Relaxed structures: Pt3In8Ga

One point defect at a time was put into Pt3In8Ga: Pt vacancy; Ga-on-Pt antisite; In-on-Pt antisite. The perfect cell has 24 atoms. Its lattice was held, and the atoms relaxed.

Pt3In8Ga (Pm-3m), relaxed in PBEsol:
{"group": "Pm-3m", "cell": {"a": 6.417}, "sites": [["Ga", "1a", 0, 0, 0], ["In", "8g", 0.254, 0.254, 0.254], ["Pt", "3c", 0, 0.5, 0.5]]}

A neutral Pt vacancy in Pt3In8Ga (Pm-3m), 24-atom cell, relaxed in r2SCAN:
{"group": "I4/mmm", "cell": {"a": 9.119, "c": 12.896}, "sites": [["Ga", "4c", 0, 0.5, 0], ["In", "16n", 0, 0.2418, 0.3756], ["In", "16n", 0, 0.2464, 0.1273], ["Pt", "2a", 0, 0, 0], ["Pt", "8f", 0.25, 0.25, 0.25]]}

A neutral Pt vacancy in Pt3In8Ga (Pm-3m), 24-atom cell, relaxed in PBEsol:
{"group": "I4/mmm", "cell": {"a": 9.075, "c": 12.834}, "sites": [["Ga", "4c", 0, 0.5, 0], ["In", "16n", 0, 0.2412, 0.3759], ["In", "16n", 0, 0.2465, 0.1273], ["Pt", "2a", 0, 0, 0], ["Pt", "8f", 0.25, 0.25, 0.25]]}

A neutral Ga-on-Pt antisite in Pt3In8Ga (Pm-3m), 24-atom cell, relaxed in r2SCAN:
{"group": "I4/mmm", "cell": {"a": 9.119, "c": 12.896}, "sites": [["Ga", "2b", 0, 0, 0.5], ["Ga", "4c", 0, 0.5, 0], ["In", "16n", 0, 0.244, 0.126], ["In", "16n", 0, 0.2524, 0.3692], ["Pt", "2a", 0, 0, 0], ["Pt", "8f", 0.25, 0.25, 0.25]]}

A neutral Ga-on-Pt antisite in Pt3In8Ga (Pm-3m), 24-atom cell, relaxed in PBEsol:
{"group": "I4/mmm", "cell": {"a": 9.075, "c": 12.834}, "sites": [["Ga", "2b", 0, 0, 0.5], ["Ga", "4c", 0, 0.5, 0], ["In", "16n", 0, 0.2441, 0.1261], ["In", "16n", 0, 0.2525, 0.3693], ["Pt", "2a", 0, 0, 0], ["Pt", "8f", 0.25, 0.25, 0.25]]}

A neutral In-on-Pt antisite in Pt3In8Ga (Pm-3m), 24-atom cell, relaxed in r2SCAN:
{"group": "I4/mmm", "cell": {"a": 9.119, "c": 12.896}, "sites": [["Ga", "4c", 0, 0.5, 0], ["In", "2b", 0, 0, 0.5], ["In", "16n", 0, 0.243, 0.1254], ["In", "16n", 0, 0.2594, 0.3661], ["Pt", "2a", 0, 0, 0], ["Pt", "8f", 0.25, 0.25, 0.25]]}

A neutral In-on-Pt antisite in Pt3In8Ga (Pm-3m), 24-atom cell, relaxed in PBEsol:
{"group": "I4/mmm", "cell": {"a": 9.075, "c": 12.834}, "sites": [["Ga", "4c", 0, 0.5, 0], ["In", "2b", 0, 0, 0.5], ["In", "16n", 0, 0.2431, 0.1255], ["In", "16n", 0, 0.2594, 0.3663], ["Pt", "2a", 0, 0, 0], ["Pt", "8f", 0.25, 0.25, 0.25]]}
